Relaxed structures from a DFT study of Sb on In's site at the I1 stacking fault on (0001) in InN (P63mc)

They can include metastable forms and reference structures, such as a clean host or a free molecule. Learned potentials proposed many of the starting structures, and made any amorphous part.

A guest at one site (In107N108Sb), relaxed in r2SCAN:
216
Lattice="10.6427 -6.1446 0 0 12.2892 0 -1.7738 1.0241 25.7689" pbc="T T T"
In 7.102 -0.003 0.003
In 10.635 6.141 0.004
In 3.547 6.154 0.004
N 3.549 0.013 2.135
N 1.786 3.067 2.135
N 5.312 3.067 2.135
N 5.323 -3.069 2.152
N 8.873 -3.073 2.152
N 0.001 0 2.157
N 7.097 0 2.156
N 8.868 3.071 2.152
N 0.004 6.144 2.152
N 3.549 6.146 2.156
N 7.094 6.144 2.152
N 1.775 9.22 2.152
In 7.096 -4.096 2.861
In 1.774 -1.023 2.859
In 5.323 -1.023 2.859
In 8.872 -1.025 2.862
In 0.001 2.047 2.859
In 3.549 2.049 2.874
In 7.096 2.047 2.859
In 1.776 5.121 2.859
In 5.321 5.121 2.859
In 8.867 5.119 2.862
In 0.001 8.193 2.861
In 3.549 8.196 2.862
N 1.777 -1.024 5.017
N 5.319 -1.024 5.017
N 8.869 -1.026 5.021
N 0.003 2.048 5.017
N 3.548 2.046 5.025
N 7.093 2.048 5.017
N 1.774 5.115 5.017
N 5.322 5.115 5.017
N 8.87 5.119 5.021
N 0 8.191 5.02
N 3.548 8.19 5.021
N 7.096 8.191 5.02
In 5.322 -3.074 5.722
In 8.87 -3.074 5.722
In 0.002 -0.001 5.721
In 3.548 -0.003 5.729
In 7.095 -0.002 5.721
In 1.773 3.071 5.728
In 5.323 3.071 5.729
In 8.869 3.07 5.722
In 0.001 6.142 5.722
In 3.548 6.142 5.721
In 7.096 6.142 5.722
In 1.775 9.215 5.722
N 5.323 -3.075 7.886
N 8.872 -3.076 7.886
N 3.55 -0.003 7.89
N 7.097 -0.003 7.885
N 1.776 3.069 7.89
N 5.323 3.069 7.89
N 8.87 3.069 7.886
N 0.003 6.141 7.886
N 3.549 6.141 7.885
N 7.096 6.141 7.886
N 1.776 9.215 7.886
N 0.002 12.286 7.885
In 5.324 -1.027 8.584
In 8.871 -1.027 8.581
In 0.001 2.044 8.584
In 3.549 2.045 8.587
In 7.098 2.044 8.584
In 1.776 5.118 8.584
In 5.323 5.118 8.584
In 8.871 5.117 8.581
In 0.002 8.19 8.581
In 3.549 8.19 8.581
In 7.097 8.189 8.581
In 1.775 11.262 8.584
N 8.87 -1.028 10.75
N 8.87 5.116 10.749
N 0.001 8.188 10.75
N 3.549 8.188 10.749
N 7.096 8.188 10.75
N 5.323 -1.028 10.751
N 0.002 2.044 10.752
N 3.548 2.044 10.754
N 7.096 2.044 10.751
N 1.775 5.116 10.752
N 5.323 5.116 10.752
N 1.775 11.261 10.752
In 8.87 -3.076 11.442
In 3.549 -0.005 11.443
In 7.097 -0.004 11.443
In 1.775 3.068 11.446
In 5.323 3.068 11.443
In 8.871 3.068 11.441
In 0.001 6.141 11.442
In 3.549 6.141 11.442
In 7.097 6.141 11.443
In 1.775 9.212 11.443
In 5.323 9.212 11.441
In 0.001 12.285 11.443
N 8.871 -3.076 13.622
N 3.55 -0.004 13.623
N 7.097 -0.003 13.624
N 1.776 3.069 13.628
N 5.324 3.069 13.623
N 8.872 3.069 13.621
N 0.002 6.142 13.622
N 3.55 6.142 13.623
N 7.098 6.141 13.623
N 1.776 9.213 13.623
N 5.324 9.213 13.621
N 0.002 12.286 13.623
In 8.872 -5.123 14.309
In 7.097 -2.052 14.308
In 1.776 1.018 14.308
In 5.324 1.021 14.31
In 8.872 1.022 14.308
In 0 4.095 14.308
In 3.553 4.095 14.308
In 7.099 4.093 14.308
In 1.776 7.165 14.309
In 5.324 7.166 14.308
In 0.002 10.238 14.308
In 3.551 10.237 14.308
N 8.872 -5.122 16.49
N 7.099 -2.051 16.487
N 3.552 -2.049 16.487
N 1.777 1.019 16.49
N 5.324 1.023 16.49
N 8.874 1.023 16.487
N 0 4.097 16.49
N 3.554 4.097 16.49
N 7.098 4.093 16.487
N 1.777 7.167 16.49
N 5.323 7.167 16.487
N 0.002 10.241 16.487
In 1.776 3.071 17.138
In 5.324 -3.074 17.162
In 8.869 -3.075 17.162
In 3.552 -0.003 17.162
In 7.099 -0.003 17.158
In 5.327 3.07 17.162
In 8.872 3.071 17.162
In 0.002 6.146 17.162
In 3.551 6.146 17.162
In 7.096 6.142 17.158
In 1.776 9.217 17.159
In 0.001 12.286 17.162
N 5.322 -3.073 19.343
N 7.097 -0.001 19.338
N 1.775 3.072 19.333
N 8.87 3.071 19.343
N 7.096 6.144 19.338
N 1.775 9.217 19.338
N 8.875 -3.071 19.354
N 0.005 0.003 19.354
N 3.544 0.003 19.354
N 5.317 3.073 19.354
N 0.002 6.138 19.354
N 3.547 6.138 19.354
In 7.094 -2.046 20.016
In 1.775 1.03 19.978
In 5.329 1.02 20.015
In 8.867 1.024 20.016
In 0.006 4.093 19.978
In 3.544 4.093 19.978
In 7.099 4.099 20.016
In 1.775 7.175 20.015
In 5.326 7.169 20.016
In 8.864 7.165 20.015
In 0.002 10.237 20.016
In 3.547 10.237 20.016
N 7.116 -2.05 22.193
N 3.543 -2.028 22.193
N 5.327 1.023 22.19
N 8.883 1.011 22.193
N 1.775 1.156 22.235
N 0.113 4.033 22.236
N 3.437 4.034 22.235
N 7.077 4.094 22.193
N 1.775 7.176 22.19
N 5.31 7.156 22.193
N 8.866 7.168 22.19
N 0.008 10.261 22.193
In 5.322 -3.071 22.884
In 8.847 -3.099 22.904
In 3.584 -0.004 22.904
In 7.106 -0.004 22.895
In 5.345 3.046 22.904
Sb 1.775 3.074 22.891
In 8.87 3.074 22.884
In 7.087 6.141 22.895
In 0.014 6.18 22.904
In 3.536 6.18 22.904
In 1.775 9.229 22.895
In -0.035 12.285 22.904
N 1.773 3.074 24.92
N 5.321 -3.071 25.047
N 8.868 3.073 25.047
N 8.871 -3.075 25.054
N -0.002 0.005 25.054
N 3.548 0.006 25.054
N 7.095 0.001 25.056
N 5.317 3.07 25.054
N 0.004 6.144 25.054
N 3.543 6.144 25.054
N 7.094 6.145 25.056
N 1.773 9.219 25.056
In 7.088 -2.046 25.763
In 1.773 0.988 25.763
In 8.864 1.03 25.763
In -0.033 4.116 25.762
In 3.579 4.116 25.762
In 7.101 4.099 25.763
In 5.326 7.175 25.763
In -0.003 10.235 25.763
In 3.549 10.236 25.763

A guest at one site (In107N108Sb), relaxed in r2SCAN:
216
Lattice="10.6427 -6.1446 0 0 12.2892 0 -1.7738 1.0241 25.7689" pbc="T T T"
N 0 12.287 2.012
N 8.868 -3.079 2.146
N 3.545 0.002 2.146
N 7.095 -0.002 2.14
N 1.775 3.066 2.146
N 5.323 3.071 2.149
N 8.874 3.072 2.146
N 0 6.142 2.148
N 3.548 6.143 2.14
N 7.099 6.146 2.146
N 1.77 9.216 2.146
N 5.321 9.215 2.148
In 5.328 -1.027 2.856
In 8.867 -1.02 2.856
In 7.091 2.041 2.856
In 0 2.083 2.855
In 3.555 2.05 2.865
In 1.776 5.125 2.856
In 5.315 5.117 2.856
In 8.837 5.1 2.855
In 0 8.182 2.865
In 3.552 8.186 2.856
In 7.088 8.195 2.865
In 1.806 11.245 2.855
N 5.318 -1.025 5.013
N 8.868 -1.029 5.013
N -0.001 2.033 4.996
N 3.547 2.046 5.018
N 7.096 2.047 5.013
N 1.773 5.115 5.013
N 5.322 5.119 5.013
N 8.878 5.124 4.996
N -0.001 8.19 5.018
N 3.544 8.192 5.013
N 7.093 8.191 5.018
N 1.762 11.269 4.996
In 8.867 -3.075 5.721
In 3.546 -0.001 5.721
In 7.094 -0.002 5.722
In 1.774 3.069 5.721
In 5.323 3.072 5.723
In 8.869 3.07 5.721
In -0.001 6.139 5.723
In 3.547 6.142 5.722
In 7.094 6.144 5.721
In 1.772 9.214 5.721
In 5.318 9.216 5.723
In -0.001 12.287 5.735
N 8.871 -3.076 7.879
N 3.544 -0.003 7.879
N 7.095 -0.002 7.882
N 1.771 3.069 7.879
N 5.321 3.071 7.882
N 8.869 3.074 7.879
N 0 6.143 7.882
N 3.547 6.143 7.882
N 7.098 6.142 7.879
N 1.773 9.219 7.879
N 5.321 9.215 7.882
N 0 12.288 7.886
In 5.32 -1.026 8.584
In 8.868 -1.026 8.584
In -0.001 2.048 8.591
In 3.546 2.046 8.583
In 7.095 2.047 8.584
In 1.773 5.118 8.584
In 5.321 5.119 8.584
In 8.867 5.118 8.591
In 0 8.192 8.583
In 3.547 8.191 8.584
In 7.095 8.191 8.583
In 1.774 11.263 8.591
N 5.319 -1.026 10.747
N 8.867 -1.028 10.747
N 3.546 2.046 10.746
N 7.094 2.046 10.747
N 1.772 5.117 10.747
N 5.321 5.119 10.748
N -0.001 8.191 10.746
N 3.545 8.191 10.747
N 7.094 8.19 10.747
N -0.001 2.046 10.752
N 8.868 5.118 10.752
N 1.772 11.263 10.752
In 8.867 -3.074 11.449
In 3.547 -0.001 11.448
In 7.094 -0.002 11.446
In 1.774 3.07 11.448
In 5.32 3.07 11.445
In 8.868 3.069 11.448
In -0.001 6.142 11.445
In 3.546 6.142 11.446
In 7.094 6.143 11.449
In 1.772 9.214 11.448
In 5.32 9.215 11.445
In -0.001 12.287 11.451
N 8.869 -3.075 13.624
N 3.547 -0.002 13.622
N 7.095 -0.002 13.621
N 1.774 3.071 13.622
N 5.321 3.071 13.62
N 8.869 3.07 13.622
N 0 6.143 13.62
N 3.548 6.143 13.621
N 7.095 6.143 13.624
N 1.774 9.215 13.622
N 5.321 9.215 13.62
N -0.001 12.288 13.625
In 7.094 -2.05 14.314
In 1.774 1.023 14.316
In 5.322 1.023 14.314
In 8.869 1.022 14.315
In 0 4.095 14.314
In 3.548 4.095 14.315
In 7.095 4.094 14.314
In 1.774 7.167 14.314
In 5.321 7.168 14.314
In 8.869 7.167 14.319
In 0 10.239 14.316
In 3.548 10.239 14.315
N 8.87 -5.122 16.495
N 3.549 -2.05 16.49
N 7.095 -2.05 16.489
N 1.775 1.023 16.49
N 5.322 1.023 16.488
N 8.87 1.023 16.49
N 0.001 4.095 16.489
N 3.549 4.095 16.49
N 7.096 4.094 16.489
N 1.775 7.167 16.488
N 5.322 7.168 16.489
N 0.001 10.239 16.49
In 5.322 -3.074 17.17
In 8.869 -3.071 17.168
In 3.549 -0.001 17.169
In 7.095 -0.002 17.169
In 1.774 3.071 17.17
In 5.322 3.07 17.169
In 8.869 3.071 17.169
In 0.001 6.143 17.169
In 3.548 6.143 17.168
In 7.093 6.142 17.168
In 1.774 9.215 17.169
In 0.003 12.286 17.168
N 3.547 -0.001 19.348
N 7.094 -0.004 19.348
N 5.322 3.069 19.348
N 0.001 6.141 19.348
N 3.548 6.144 19.348
N 1.772 9.214 19.348
N 8.869 -3.071 19.35
N 1.773 3.07 19.351
N 8.869 3.07 19.351
N 7.091 6.14 19.35
N 5.321 9.214 19.351
N 0.003 12.285 19.351
In 7.093 -2.049 20.022
In 1.776 1.023 20.022
In 5.321 1.022 20.023
In 8.869 1.02 20.019
In 0.002 4.096 20.022
In 3.549 4.095 20.019
In 7.094 4.091 20.022
In 1.774 7.166 20.023
In 5.319 7.167 20.022
In 8.869 7.166 19.997
In 0 10.236 20.022
In 3.546 10.24 20.019
N 7.1 -2.055 22.215
N 1.769 1.02 22.214
N 5.322 1.022 22.204
N 8.869 1.021 22.199
N -0.004 4.09 22.215
N 3.549 4.094 22.199
N 7.097 4.099 22.214
N 1.774 7.166 22.204
N 5.327 7.165 22.214
N 8.869 7.166 22.193
N -0.001 10.244 22.215
N 3.547 10.239 22.199
In 8.869 -3.081 22.839
In 7.1 6.145 22.838
In -0.005 12.29 22.838
In 3.55 -0.005 22.877
In 7.097 0.001 22.877
In 1.78 3.073 22.876
In 5.318 3.069 22.877
In 8.869 3.063 22.876
In -0.001 6.145 22.877
In 3.546 6.139 22.877
In 1.777 9.214 22.877
In 5.315 9.218 22.876
N 8.868 -3.205 25.096
N 3.527 0.001 25.054
N 7.1 -0.022 25.054
N 1.777 3.072 25.051
N 5.333 3.084 25.054
N 8.868 3.064 25.051
N -0.008 6.123 25.054
N 3.566 6.145 25.054
N 7.206 6.206 25.096
N 1.76 9.229 25.054
N 5.315 9.216 25.051
N -0.113 12.351 25.096
In 5.32 1.021 25.745
In 1.773 7.166 25.745
In 7.059 -2.046 25.765
In 1.795 1.049 25.765
In 8.868 1.01 25.756
In 0.035 4.099 25.765
In 3.556 4.099 25.756
In 7.107 4.06 25.765
In 5.298 7.193 25.765
Sb 8.868 7.166 25.751
In -0.014 10.204 25.765
In 3.537 10.243 25.756
